Relaxed structures from a DFT study of gaseous SiF3(OEt); name: ethoxytrifluorosilane

They can include metastable forms and fragments. An ion may have rearranged or come apart. Learned potentials proposed many of the starting structures.

The neutral form of SiF3(OEt) (2 C, 3 F, 5 H, 1 O and 1 Si atoms, singlet), relaxed in ωB97X-D3(BJ):
12
pbc="F F F"
Si 1.191 1.622 -0.326
F 0.967 1.905 -1.865
F 0.44 2.772 0.455
F 2.729 1.725 -0.015
C -0.742 -1.73 0.464
C -0.674 -0.304 -0.036
O 0.675 0.169 0.1
H -0.446 -1.78 1.514
H -0.075 -2.369 -0.117
H -1.762 -2.11 0.369
H -0.967 -0.245 -1.089
H -1.337 0.346 0.544

The cation of SiF3(OEt) (2 C, 3 F, 5 H, 1 O and 1 Si atoms, charge +1, doublet), relaxed in ωB97X-D3(BJ):
12
pbc="F F F"
Si -1.151 -0.351 1.427
F -0.2 0.576 2.235
F -1.72 -1.534 2.241
F -2.215 0.43 0.609
C 0.689 0.92 -0.894
C 0.613 -0.558 -0.718
O -0.144 -1.106 0.242
H 1.078 1.399 0.011
H 1.355 1.154 -1.726
H -0.3 1.337 -1.11
H 1.61 -1.106 -0.66
H 0.384 -1.161 -1.657

The anion of SiF3(OEt) (2 C, 3 F, 5 H, 1 O and 1 Si atoms, charge -1, doublet), relaxed in ωB97X-D3(BJ):
12
pbc="F F F"
Si 1.066 1.607 -0.692
F 1.487 2.766 -1.847
F 0.116 2.625 0.19
F 2.531 1.652 0.041
C -0.701 -1.795 0.57
C -0.657 -0.385 -0.003
O 0.629 0.14 0.139
H -0.422 -1.783 1.628
H 0.008 -2.438 0.041
H -1.705 -2.225 0.477
H -0.957 -0.409 -1.064
H -1.395 0.246 0.518
